Relaxed structures: Pca21 ZrO2(110) on R-3 Zn2SiO4(11-20)

2 cells of ZrO2(110) on 1 of Zn2SiO4(11-20), with [1-1-1] along [1-10-1]; the film is strained by +4.3% and −3.8% in the plane and +0.3% along its normal. The learned potential PET-MAD placed the film on the substrate, for up to three pairs of terminations. DFT then relaxed up to 6 Å on each side of the interface, with the rest of the substrate held and the rest of the film rigid, and the same atoms of each slab alone.

The interface (152 O, 18 Si, 36 Zn and 40 Zr atoms), relaxed in r2SCAN+rVV10:
246
Lattice="8.6096 0 0 3.3351 8.6613 0 0 0 51.84" pbc="T T F"
O 8.684 4.381 6.561
O 9.602 6.922 6.701
O 4.061 8.272 6.657
Zn 10.823 8.157 7.307
Si 9.253 5.581 7.467
Zn 8.244 3.01 7.661
O 5.051 5.877 7.891
Si 4.641 7.501 7.947
Zn 3.703 4.579 8.108
O 4.009 2.663 8.394
O 10.504 4.941 8.396
O 5.826 0.619 8.522
Zn 2.526 1.467 8.512
O 6.006 8.242 8.53
O 6.563 3.193 8.574
O 8.174 5.96 8.69
O 9.342 2.069 8.872
O 3.308 7.55 8.903
Si 5.45 2.108 9.042
Zn 6.488 5.13 9.013
Zn 7.935 7.847 9.004
Zn 10.287 5.185 10.315
Si 9.295 2.236 10.509
O 5.241 2.154 10.671
Zn 11.492 8.023 10.661
O 2.201 1.712 10.901
O 6.106 5.146 10.931
O 9.058 3.774 10.967
O 9.965 6.921 11.047
O 7.564 7.919 10.981
O 8.204 1.232 11.142
O 3.493 4.74 11.119
O 4.504 7.253 11.401
Zn 3.655 2.84 11.58
Si 4.739 5.677 11.648
Zn 5.882 8.566 11.627
Zn 6.537 1.642 12.028
Si 8.729 7.419 11.985
Zn 7.589 4.559 12.055
O 8.286 6.162 12.937
O 9.291 8.656 12.88
O 7.017 3.107 13.202
O 4.928 5.554 13.264
O 3.659 2.5 13.529
O 2.654 0.005 13.586
Zn 4.356 4.102 14.411
Zn 5.408 7.019 14.438
Si 3.216 1.243 14.482
Zn 6.175 0.094 14.817
Si 7.24 3.008 14.821
Zn 8.387 5.865 14.887
O 7.514 1.449 15.2
O 8.507 3.948 15.264
O 4.462 0.768 15.42
O 2.026 1.714 15.503
O 5.862 3.544 15.506
O 9.869 6.967 15.472
O 2.959 4.897 15.56
O 3.86 7.432 15.553
O 6.76 6.513 15.731
Zn 0.487 0.656 16.022
Zn 1.654 3.529 16.066
Si 2.686 6.431 16.07
Zn 4.319 0.801 17.359
Zn 5.486 3.675 17.402
Si 6.622 6.561 17.355
O 2.548 6.479 17.694
O 8.72 0.786 17.918
O 3.947 2.617 17.921
O 5.447 5.56 17.872
O 6.348 8.095 17.864
O 1.511 3.563 18.004
O 8.049 6.025 17.953
O 6.075 0.383 18.16
O 7.068 2.882 18.225
Zn 9.53 7.127 18.537
Si 7.341 1.323 18.604
Zn 8.407 4.237 18.608
Si 2.757 3.088 18.943
Zn 1.617 0.228 19.013
Zn 3.899 5.973 18.986
O 3.319 4.325 19.838
O 2.313 1.831 19.895
O 7.565 1.223 20.223
O 4.379 7.438 20.16
O 8.626 4.336 20.544
O 9.631 6.83 20.487
Zn 8.045 2.689 21.396
Si 9.188 5.573 21.44
Zn 10.328 8.433 21.369
Zn 2.425 1.533 21.821
Zn 3.569 4.421 21.843
Si 4.612 7.321 21.774
O 4.953 5.768 22.129
O 5.869 8.289 22.183
O 10.435 5.088 22.331
O 6.513 3.113 22.498
O 8.02 6.05 22.503
O 3.222 7.842 22.452
O 5.644 0.545 22.556
O 3.915 2.573 22.564
O 9.445 2.2 22.708
Zn 7.583 7.878 23.015
Si 5.417 2.071 23.072
Zn 6.493 4.985 23.084
Zn 10.126 5.178 24.24
Si 9.224 2.225 24.326
Zn 11.39 7.962 24.342
O 3.422 4.644 24.426
O 8.035 1.203 24.744
O 5.32 2.194 24.709
O 8.897 3.772 24.781
Zn 3.489 2.759 24.858
O 9.785 6.968 24.899
O 7.392 8.221 24.915
O 6.032 4.987 24.985
O 4.371 7.084 25.029
O 1.97 1.671 25.095
Si 4.514 5.494 25.327
Si 8.575 7.567 25.832
Zn 5.617 8.429 25.804
Zn 6.734 1.835 26.041
Zn 7.606 4.537 26.164
O 5.956 0.125 26.724
O 7.813 6.392 26.674
O 4.053 5.049 26.81
O 7.814 2.945 27.299
O 5.474 7.885 27.609
O 2.827 2.635 28.417
Zr 9.356 2.627 28.728
Zr 3.561 4.648 28.654
Zr 6.781 6.998 28.671
O 8.954 7.038 28.689
Zr 6.244 0.296 28.806
O 10.037 4.62 28.767
O 8.313 0.706 28.903
O 5.723 5.084 28.936
O 4.182 0.297 29.029
O 5.773 2.133 29.643
O 3.121 6.38 29.66
Zr 3.59 1.716 30.232
Zr 9.567 5.945 30.233
O 8.428 3.448 30.405
Zr 6.407 3.91 30.422
Zr 3.811 8.162 30.409
O 1.544 1.622 30.532
O 5.776 7.735 30.495
O 3.955 3.795 30.606
O 7.554 5.904 30.656
O 10.009 8.089 30.713
O 4.392 1.19 32.048
O 8.454 0.482 32.127
O 5.75 4.797 32.143
O 10.355 5.488 32.078
O 6.885 2.476 32.293
Zr 9.099 2.484 32.291
O 4.212 6.799 32.298
Zr 6.471 6.819 32.29
Zr 6.254 0.422 32.502
Zr 3.605 4.754 32.503
O 2.412 2.937 32.846
O 8.378 7.301 32.893
O 8.457 4.227 33.427
O 5.82 8.558 33.427
Zr 6.461 3.678 33.929
Zr 3.824 8.008 33.929
Zr 3.506 1.567 34.051
Zr 9.478 5.898 34.051
O 4.402 3.764 34.191
O 10.374 8.094 34.191
O 5.588 1.498 34.329
O 9.045 1.543 34.286
O 2.951 5.829 34.329
O 6.407 5.874 34.286
O 2.652 2.495 35.75
O 8.624 6.826 35.75
O 7.251 3.389 35.766
O 4.613 7.72 35.766
O 3.819 0.228 35.903
O 9.791 4.559 35.903
Zr 6.014 0.213 35.981
Zr 3.377 4.544 35.981
Zr 9.103 2.482 36.117
Zr 6.466 6.813 36.117
O 7.876 0.728 36.612
O 5.238 5.059 36.612
O 5.351 1.975 37.092
O 2.713 6.306 37.092
Zr 3.355 1.425 37.594
Zr 9.328 5.756 37.594
Zr 6.372 3.646 37.715
Zr 3.735 7.976 37.715
O 1.296 1.511 37.856
O 7.268 5.842 37.856
O 3.301 3.621 37.95
O 8.455 3.576 37.994
O 5.817 7.907 37.994
O 9.274 7.952 37.95
O 8.155 0.243 39.414
O 4.145 1.137 39.43
O 5.518 4.574 39.414
O 10.117 5.468 39.43
O 6.685 2.307 39.568
Zr 8.88 2.291 39.645
O 4.048 6.637 39.568
Zr 6.243 6.622 39.645
Zr 5.997 0.23 39.781
Zr 3.36 4.561 39.781
O 2.132 2.807 40.277
O 8.105 7.138 40.277
O 8.227 4.031 40.752
O 5.59 8.362 40.752
Zr 6.199 3.527 41.215
Zr 3.562 7.858 41.215
Zr 3.28 1.378 41.343
Zr 9.252 5.709 41.343
O 4.157 3.58 41.498
O 10.129 7.911 41.498
O 8.866 1.357 41.601
O 6.229 5.688 41.601
O 5.341 1.316 41.674
O 2.704 5.647 41.674
O 6.979 3.084 43.045
O 4.342 7.414 43.045
O 2.435 2.299 43.069
O 8.407 6.63 43.069
O 3.612 0.058 43.216
O 9.584 4.388 43.216
Zr 5.795 0.014 43.406
Zr 3.158 4.345 43.406
Zr 8.895 2.297 43.516
Zr 6.258 6.628 43.516
O 7.717 0.509 43.811
O 5.08 4.84 43.811
O 5.281 1.61 44.72
O 2.643 5.941 44.72
Zr 3.104 1.327 44.802
Zr 6.246 3.503 44.834
Zr 9.077 5.658 44.802
Zr 3.608 7.833 44.834
O 1.103 1.222 45.074
O 7.076 5.553 45.074
O 3.328 3.259 45.209
O 9.3 7.59 45.209
O 8.166 3.339 45.284
O 5.529 7.67 45.284

The strained slab of Pca21 ZrO2(110) alone (80 O and 40 Zr atoms), relaxed in r2SCAN+rVV10:
120
Lattice="8.6096 0 0 3.3351 8.6613 0 0 0 30.24" pbc="T T F"
O 2.854 2.721 6.717
O 7.56 3.453 6.709
O 8.826 7.051 6.717
O 4.923 7.783 6.709
O 4.083 0.395 6.974
O 10.056 4.726 6.973
Zr 6.165 0.281 7.153
O 8.156 0.81 7.223
Zr 9.324 2.774 7.191
Zr 3.528 4.612 7.153
O 5.519 5.141 7.224
Zr 6.687 7.104 7.191
O 5.613 2.081 8.036
O 2.975 6.411 8.037
Zr 3.547 1.598 8.506
Zr 6.613 3.831 8.474
Zr 9.519 5.929 8.506
Zr 3.975 8.162 8.473
O 1.482 1.65 8.805
O 7.455 5.981 8.805
O 3.669 3.777 8.927
O 9.641 8.108 8.927
O 8.697 3.741 8.954
O 6.059 8.071 8.954
O 8.393 0.409 10.324
O 4.39 1.28 10.346
O 5.756 4.739 10.324
O 10.362 5.611 10.346
O 6.931 2.47 10.528
O 4.293 6.8 10.529
Zr 9.111 2.433 10.617
Zr 6.474 6.764 10.617
Zr 6.261 0.447 10.78
Zr 3.623 4.778 10.78
O 2.386 2.968 11.181
O 8.358 7.299 11.181
O 8.459 4.224 11.687
O 5.822 8.554 11.687
Zr 6.464 3.674 12.189
Zr 3.827 8.005 12.189
Zr 3.509 1.564 12.311
Zr 9.481 5.894 12.311
O 9.047 1.539 12.545
O 4.404 3.76 12.451
O 6.41 5.87 12.545
O 10.377 8.091 12.451
O 5.591 1.494 12.589
O 2.954 5.825 12.589
O 2.654 2.492 14.009
O 7.253 3.386 14.025
O 8.627 6.822 14.009
O 4.616 7.716 14.025
O 3.822 0.225 14.163
Zr 6.017 0.209 14.24
Zr 3.38 4.54 14.24
O 9.794 4.555 14.163
Zr 9.106 2.479 14.377
Zr 6.469 6.809 14.377
O 7.878 0.725 14.872
O 5.241 5.056 14.872
O 5.353 1.971 15.351
O 2.716 6.302 15.351
Zr 3.358 1.422 15.853
Zr 9.33 5.752 15.853
Zr 6.375 3.642 15.975
Zr 3.737 7.973 15.975
O 1.298 1.508 16.115
O 7.271 5.838 16.115
O 3.304 3.618 16.21
O 9.276 7.948 16.21
O 8.457 3.573 16.253
O 5.82 7.904 16.253
O 8.158 0.24 17.674
O 4.147 1.133 17.69
O 5.52 4.57 17.674
O 10.12 5.464 17.69
O 6.688 2.303 17.827
O 4.051 6.634 17.827
Zr 8.883 2.288 17.905
Zr 6.246 6.619 17.905
Zr 6 0.226 18.041
Zr 3.363 4.557 18.041
O 2.135 2.803 18.536
O 8.107 7.134 18.536
O 8.229 4.028 19.011
O 5.592 8.358 19.011
Zr 6.201 3.523 19.475
Zr 3.564 7.854 19.475
Zr 3.282 1.375 19.602
Zr 9.255 5.705 19.602
O 4.159 3.577 19.758
O 10.132 7.907 19.758
O 5.344 1.312 19.934
O 8.868 1.354 19.861
O 2.706 5.643 19.934
O 6.231 5.684 19.861
O 2.437 2.295 21.329
O 6.981 3.08 21.305
O 8.409 6.626 21.329
O 4.344 7.411 21.305
O 3.614 0.054 21.475
O 9.587 4.385 21.475
Zr 5.798 0.01 21.665
Zr 3.16 4.341 21.665
Zr 8.898 2.294 21.776
Zr 6.261 6.624 21.776
O 7.719 0.506 22.07
O 5.082 4.836 22.07
O 5.283 1.607 22.979
O 2.646 5.937 22.979
Zr 3.107 1.323 23.062
Zr 6.248 3.499 23.093
Zr 9.079 5.654 23.062
Zr 3.611 7.83 23.093
O 1.106 1.219 23.333
O 7.078 5.55 23.333
O 3.33 3.255 23.468
O 8.168 3.336 23.543
O 9.303 7.586 23.468
O 5.531 7.667 23.543

The interface (152 O, 18 Si, 36 Zn and 40 Zr atoms), relaxed in r2SCAN+rVV10:
246
Lattice="8.6096 0 0 3.3351 8.6613 0 0 0 53.76" pbc="T T F"
O 8.684 4.381 7.212
O 4.061 8.272 7.308
O 9.602 6.922 7.351
Zn 10.823 8.157 7.957
Si 9.253 5.581 8.117
Zn 8.244 3.01 8.312
O 5.051 5.877 8.541
Si 4.641 7.501 8.597
Zn 3.703 4.579 8.758
O 4.009 2.663 9.044
O 10.504 4.941 9.047
O 5.826 0.619 9.173
Zn 2.526 1.467 9.163
O 6.563 3.193 9.224
O 6.006 8.242 9.18
O 8.174 5.96 9.341
O 9.342 2.069 9.523
O 3.308 7.55 9.554
Si 5.45 2.108 9.692
Zn 6.488 5.13 9.664
Zn 7.935 7.847 9.655
Zn 10.287 5.185 10.965
Si 9.295 2.236 11.159
O 5.241 2.154 11.321
Zn 11.492 8.023 11.312
O 2.201 1.712 11.552
O 9.058 3.774 11.618
O 6.106 5.146 11.581
O 7.564 7.919 11.632
O 9.965 6.921 11.697
O 8.204 1.232 11.793
O 3.493 4.74 11.77
O 4.504 7.253 12.051
Zn 3.655 2.84 12.23
Si 4.739 5.677 12.298
Zn 5.882 8.566 12.278
Si 8.729 7.419 12.635
Zn 6.537 1.642 12.679
Zn 7.589 4.559 12.705
O 9.291 8.656 13.531
O 8.286 6.162 13.588
O 7.017 3.107 13.852
O 4.928 5.554 13.915
O 2.654 0.005 14.237
O 3.659 2.5 14.179
Si 3.216 1.243 15.132
Zn 4.356 4.102 15.062
Zn 5.408 7.019 15.089
Zn 6.175 0.094 15.467
Si 7.24 3.008 15.471
Zn 8.387 5.865 15.538
O 7.514 1.449 15.85
O 8.507 3.948 15.915
O 4.462 0.768 16.071
O 9.869 6.967 16.122
O 2.026 1.714 16.154
O 5.862 3.544 16.157
O 2.959 4.897 16.211
O 3.86 7.432 16.203
O 6.76 6.513 16.381
Zn 0.487 0.656 16.673
Zn 1.654 3.529 16.716
Si 2.686 6.431 16.72
Zn 4.319 0.801 18.009
Si 6.622 6.561 18.006
Zn 5.486 3.675 18.053
O 2.548 6.479 18.344
O 5.447 5.56 18.522
O 6.348 8.095 18.515
O 8.72 0.786 18.569
O 3.947 2.617 18.572
O 8.049 6.025 18.603
O 1.511 3.563 18.655
O 6.075 0.383 18.811
O 7.068 2.882 18.875
Zn 9.53 7.127 19.188
Si 7.341 1.323 19.254
Zn 8.407 4.237 19.258
Si 2.757 3.088 19.593
Zn 3.899 5.973 19.637
Zn 1.617 0.228 19.664
O 2.313 1.831 20.546
O 3.319 4.325 20.489
O 4.379 7.438 20.811
O 7.565 1.223 20.873
O 9.631 6.83 21.138
O 8.626 4.336 21.195
Zn 8.045 2.689 22.047
Zn 10.328 8.433 22.02
Si 9.188 5.573 22.091
Zn 3.549 4.487 22.424
Si 4.628 7.355 22.42
Zn 2.406 1.574 22.489
O 4.916 5.805 22.834
O 5.883 8.321 22.821
O 10.441 5.129 23.032
O 5.545 0.591 23.085
O 7.995 6.022 23.124
O 3.241 7.904 23.068
O 3.861 2.701 23.179
O 6.488 3.131 23.166
O 9.418 2.216 23.368
Zn 7.608 7.859 23.624
Si 5.331 2.104 23.654
Zn 6.455 5.01 23.778
Zn 11.515 8.081 24.941
Si 9.249 2.275 24.996
Zn 10.176 5.28 24.961
O 5.168 2.079 25.279
O 8.058 1.268 25.441
O 9.898 7.166 25.419
O 8.972 3.821 25.452
O 7.335 7.654 25.528
Zn 3.518 2.963 25.648
O 2.059 1.729 25.668
O 3.349 4.839 25.741
O 5.979 5.054 25.678
O 4.457 7.287 25.726
Si 4.621 5.756 26.283
Zn 5.811 8.567 26.363
Si 8.652 7.421 26.452
Zn 6.504 1.505 26.607
Zn 7.52 4.491 26.717
O 8.635 6.028 27.339
O 5.469 0.063 27.402
O 7.207 2.888 27.675
O 4.643 5.888 27.884
O 6.14 8.267 28.254
O 4.605 2.624 29.143
Zr 9.659 5.368 29.127
O 2.544 4.209 29.199
Zr 4.32 7.44 29.198
Zr 4.236 0.603 29.309
O 10.839 7.024 29.37
O 0.791 0.725 29.533
O 7.578 4.78 29.538
Zr 6.613 2.845 29.567
O 6.212 0.731 29.783
O 5.191 6.669 30.794
O 3.158 1.477 30.905
Zr 3.613 3.573 30.865
O 9.206 5.904 31.04
O 7.682 7.886 30.986
O 7.811 2.375 31.097
Zr 9.941 7.907 31.181
O 5.721 3.909 31.306
Zr 7.013 5.771 31.263
Zr 1.003 1.459 31.373
O 1.646 3.44 31.446
O 3.209 8.271 31.771
O 3.269 5.28 32.182
O 5.937 0.859 32.392
Zr 3.91 0.498 32.808
Zr 9.828 4.786 32.867
Zr 4.265 6.914 32.931
Zr 6.864 2.573 32.961
O 7.717 4.744 32.977
O 1.854 0.447 33.084
O 3.954 2.571 33.134
O 6.316 6.786 33.136
O 9.854 6.92 33.18
O 8.885 2.471 33.307
O 4.664 0.079 34.64
O 6.037 3.516 34.624
O 2.027 4.41 34.64
O 3.4 7.847 34.624
O 7.205 1.249 34.777
O 4.567 5.58 34.777
Zr 0.79 1.234 34.855
Zr 6.763 5.564 34.855
Zr 3.879 3.503 34.991
Zr 9.852 7.833 34.991
O 2.652 1.749 35.486
O 8.624 6.08 35.486
O 8.736 2.996 35.966
O 6.099 7.326 35.966
Zr 6.741 2.446 36.468
Zr 4.104 6.777 36.468
Zr 3.786 0.336 36.589
Zr 9.758 4.666 36.589
O 4.681 2.532 36.73
O 10.654 6.863 36.73
O 0.715 0.311 36.824
O 6.687 4.642 36.824
O 5.868 0.266 36.868
O 3.231 4.597 36.868
O 2.931 1.264 38.288
O 7.53 2.158 38.304
O 8.904 5.595 38.288
O 4.893 6.488 38.304
O 1.461 3.327 38.441
O 7.434 7.658 38.441
Zr 3.657 3.312 38.519
Zr 9.629 7.643 38.519
Zr 0.773 1.25 38.655
Zr 6.746 5.581 38.655
O 5.518 3.828 39.151
O 11.49 8.158 39.151
O 5.63 0.743 39.63
O 2.993 5.074 39.63
Zr 3.635 0.194 40.132
Zr 9.607 4.524 40.132
Zr 6.652 2.414 40.254
Zr 4.014 6.745 40.254
O 1.575 0.28 40.394
O 7.548 4.61 40.394
O 8.734 2.345 40.532
O 3.581 2.39 40.488
O 6.097 6.676 40.532
O 9.553 6.72 40.488
O 5.793 3.347 41.943
O 3.156 7.677 41.943
O 1.776 4.244 41.98
O 7.748 8.575 41.98
Zr 0.558 1.08 42.148
O 6.959 1.067 42.08
O 4.322 5.397 42.08
Zr 6.531 5.411 42.148
Zr 3.6 3.325 42.288
Zr 9.572 7.655 42.288
O 2.372 1.59 42.851
O 8.345 5.92 42.851
O 8.458 2.871 43.239
O 5.821 7.202 43.239
Zr 6.516 2.26 43.775
Zr 3.878 6.59 43.775
O 4.428 2.328 44.032
O 10.401 6.658 44.032
Zr 3.513 0.127 44.079
O 0.374 0.169 44.114
O 6.347 4.5 44.114
Zr 9.485 4.458 44.079
O 5.659 0.136 44.221
O 3.022 4.467 44.221
O 7.326 2.164 45.579
O 4.689 6.494 45.579
O 2.688 1.084 45.738
O 1.32 3.125 45.685
Zr 3.394 3.054 45.661
O 8.66 5.415 45.738
Zr 9.366 7.385 45.661
O 7.292 7.456 45.685
Zr 8.94 1.085 45.821
Zr 6.303 5.415 45.821
O 4.961 3.968 46.551
O 10.934 8.299 46.551

The strained slab of Pca21 ZrO2(110) alone (80 O and 40 Zr atoms), relaxed in r2SCAN+rVV10:
120
Lattice="8.6096 0 0 3.3351 8.6613 0 0 0 32" pbc="T T F"
O 8.858 3.697 6.928
O 6.08 8.041 7.073
Zr 7.091 3.103 7.768
O 3.381 4.25 7.827
O 9.322 8.585 7.811
Zr 10.153 4.806 7.932
O 11.051 6.733 7.915
Zr 4.139 0.479 7.962
O 0.666 0.913 8.037
O 5.13 2.394 8.01
Zr 4.276 7.645 7.961
O 6.72 4.948 8.078
O 9.083 5.778 9.448
O 3.101 1.45 9.474
O 7.765 2.58 9.521
O 5.163 6.781 9.501
Zr 9.875 7.769 9.546
Zr 3.953 3.454 9.56
O 1.704 3.552 9.694
O 7.651 7.859 9.682
Zr 0.984 1.558 9.918
Zr 6.952 5.782 9.896
O 11.795 8.286 10.108
O 5.717 4.056 10.381
O 5.913 0.903 10.725
O 3.248 5.268 10.728
Zr 3.872 0.422 11.36
Zr 9.863 4.792 11.36
Zr 4.226 6.912 11.44
Zr 6.815 2.597 11.453
O 1.793 0.458 11.585
O 7.801 4.806 11.608
O 3.888 2.528 11.68
O 8.906 2.494 11.739
O 6.297 6.838 11.741
O 9.872 6.9 11.659
O 6.036 3.511 13.143
O 3.399 7.841 13.143
O 4.663 0.074 13.159
O 2.026 4.405 13.159
O 7.204 1.244 13.296
O 4.566 5.574 13.296
Zr 0.789 1.228 13.374
Zr 6.761 5.559 13.374
Zr 3.878 3.498 13.51
Zr 9.851 7.828 13.51
O 2.651 1.744 14.006
O 8.623 6.075 14.006
O 8.735 2.99 14.485
O 6.098 7.321 14.485
Zr 6.74 2.441 14.987
Zr 4.103 6.771 14.987
Zr 3.784 0.33 15.109
Zr 9.757 4.661 15.109
O 4.68 2.527 15.249
O 10.652 6.857 15.249
O 0.713 0.306 15.343
O 6.686 4.637 15.343
O 5.867 0.261 15.387
O 3.23 4.592 15.387
O 2.93 1.258 16.807
O 7.529 2.152 16.823
O 8.902 5.589 16.807
O 4.892 6.483 16.823
O 1.46 3.322 16.961
Zr 3.655 3.307 17.038
Zr 9.628 7.638 17.038
O 7.433 7.653 16.961
Zr 0.772 1.245 17.175
Zr 6.745 5.576 17.175
O 5.517 3.822 17.67
O 11.489 8.153 17.67
O 5.629 0.738 18.149
O 2.992 5.069 18.149
Zr 3.634 0.188 18.651
Zr 9.606 4.519 18.651
Zr 6.651 2.409 18.773
Zr 4.013 6.739 18.773
O 1.574 0.274 18.913
O 7.546 4.605 18.913
O 3.58 2.384 19.008
O 9.552 6.715 19.008
O 8.733 2.34 19.051
O 6.096 6.67 19.051
O 5.792 3.341 20.462
O 1.775 4.239 20.499
O 3.155 7.672 20.462
O 7.747 8.569 20.499
O 6.958 1.061 20.599
O 4.321 5.392 20.599
Zr 0.557 1.075 20.667
Zr 6.53 5.406 20.667
Zr 3.598 3.319 20.808
Zr 9.571 7.65 20.808
O 2.371 1.585 21.37
O 8.343 5.915 21.37
O 8.457 2.866 21.758
O 5.819 7.197 21.758
Zr 6.515 2.254 22.294
Zr 3.877 6.585 22.294
Zr 3.511 0.122 22.598
O 0.373 0.164 22.633
O 4.427 2.322 22.551
O 6.346 4.495 22.633
Zr 9.484 4.453 22.598
O 10.4 6.653 22.551
O 5.658 0.131 22.741
O 3.021 4.462 22.741
O 7.325 2.158 24.098
O 4.688 6.489 24.098
Zr 3.393 3.049 24.18
O 1.319 3.12 24.205
Zr 9.365 7.38 24.18
O 7.291 7.451 24.205
O 2.687 1.079 24.257
Zr 8.939 1.079 24.341
Zr 6.302 5.41 24.341
O 8.659 5.41 24.257
O 4.96 3.963 25.071
O 10.933 8.293 25.071
